Relaxed crystal structures

BiI (C2/m), relaxed in HSE06+D3:
{"group": "C2/m", "cell": {"a": 14.276, "b": 4.31, "c": 19.54, "beta": 92.59}, "sites": [["Bi", "4i", 0.0011, 0, 0.1022], ["Bi", "4i", 0.052, 0, 0.2547], ["Bi", "4i", 0.2574, 0, 0.6045], ["Bi", "4i", 0.3042, 0, 0.7574], ["I", "4i", 0.1037, 0, 0.4411], ["I", "4i", 0.3632, 0, 0.1486], ["I", "4i", 0.3596, 0, 0.9441], ["I", "4i", 0.3875, 0, 0.3653]]}

CsBi (P212121), relaxed in HSE06+D3:
{"group": "P2_12_12_1", "cell": {"a": 7.182, "b": 7.473, "c": 13.53}, "sites": [["Cs", "4a", 0.366, 0.9373, 0.0474], ["Cs", "4a", 0.1503, 0.6764, 0.3436], ["Bi", "4a", 0.2992, 0.1774, 0.2936], ["Bi", "4a", 0.3912, 0.4413, 0.1324]]}

RbBi (P212121), relaxed in HSE06+D3:
{"group": "P2_12_12_1", "cell": {"a": 6.94, "b": 7.29, "c": 13.001}, "sites": [["Rb", "4a", 0.3659, 0.9307, 0.0502], ["Rb", "4a", 0.1581, 0.6743, 0.3399], ["Bi", "4a", 0.2884, 0.1748, 0.2951], ["Bi", "4a", 0.3906, 0.4368, 0.1251]]}

Rb4BiBr3 (P21/m), relaxed in HSE06+D3:
{"group": "P2_1/m", "cell": {"a": 9.907, "b": 4.882, "c": 13.485, "beta": 99.56}, "sites": [["Bi", "2e", 0.0216, 0.25, 0.0652], ["Rb", "2e", 0.3178, 0.75, 0.1149], ["Rb", "2e", 0.7649, 0.75, 0.1372], ["Rb", "2e", 0.0935, 0.25, 0.3607], ["Rb", "2e", 0.5979, 0.25, 0.3797], ["Br", "2e", 0.5428, 0.25, 0.1256], ["Br", "2e", 0.3456, 0.75, 0.3675], ["Br", "2e", 0.8493, 0.75, 0.3848]]}

Cs4BiBr3 (C2/m), relaxed in HSE06+D3:
{"group": "C2/m", "cell": {"a": 24.846, "b": 4.374, "c": 11.944, "beta": 100.15}, "sites": [["Bi", "4i", 0.2892, 0, 0.0463], ["Cs", "4i", 0.8101, 0, 0.3327], ["Cs", "4i", 0.8331, 0, 0.8024], ["Cs", "4i", 0.9326, 0, 0.1021], ["Cs", "4i", 0.9439, 0, 0.6038], ["Br", "4i", 0.323, 0, 0.5699], ["Br", "4i", 0.4335, 0, 0.3505], ["Br", "4i", 0.4483, 0, 0.8563]]}

Cs4BiBr3 (C2/m), relaxed in r2SCAN+rVV10:
{"group": "C2/m", "cell": {"a": 25.315, "b": 4.358, "c": 12.148, "beta": 99.52}, "sites": [["Bi", "4i", 0.288, 0, 0.0512], ["Cs", "4i", 0.811, 0, 0.3403], ["Cs", "4i", 0.8359, 0, 0.808], ["Cs", "4i", 0.9333, 0, 0.1035], ["Cs", "4i", 0.9444, 0, 0.6049], ["Br", "4i", 0.324, 0, 0.5759], ["Br", "4i", 0.4338, 0, 0.353], ["Br", "4i", 0.45, 0, 0.8557]]}

Cs4BiBr3 (Imma), relaxed in HSE06+D3:
{"group": "Imma", "cell": {"a": 6.047, "b": 4.408, "c": 47.611}, "sites": [["Bi", "4e", 0, 0.25, 0.0204], ["Cs", "4e", 0, 0.25, 0.5361], ["Cs", "4e", 0, 0.25, 0.9051], ["Cs", "4e", 0, 0.25, 0.6576], ["Cs", "4e", 0, 0.25, 0.7811], ["Br", "4e", 0, 0.25, 0.4033], ["Br", "4e", 0, 0.25, 0.1569], ["Br", "4e", 0, 0.25, 0.2807]]}

Cs4BiBr3 (C2/m), relaxed in HSE06+D3:
{"group": "C2/m", "cell": {"a": 16.069, "b": 18.921, "c": 4.323, "beta": 98.53}, "sites": [["Bi", "4i", 0.0661, 0, 0.2872], ["Cs", "4g", 0, 0.1841, 0], ["Cs", "4g", 0, 0.393, 0], ["Cs", "8j", 0.2343, 0.1185, -0.1468], ["Br", "4i", 0.36, 0, 0.4257], ["Br", "8j", 0.1322, 0.2813, 0.5764]]}
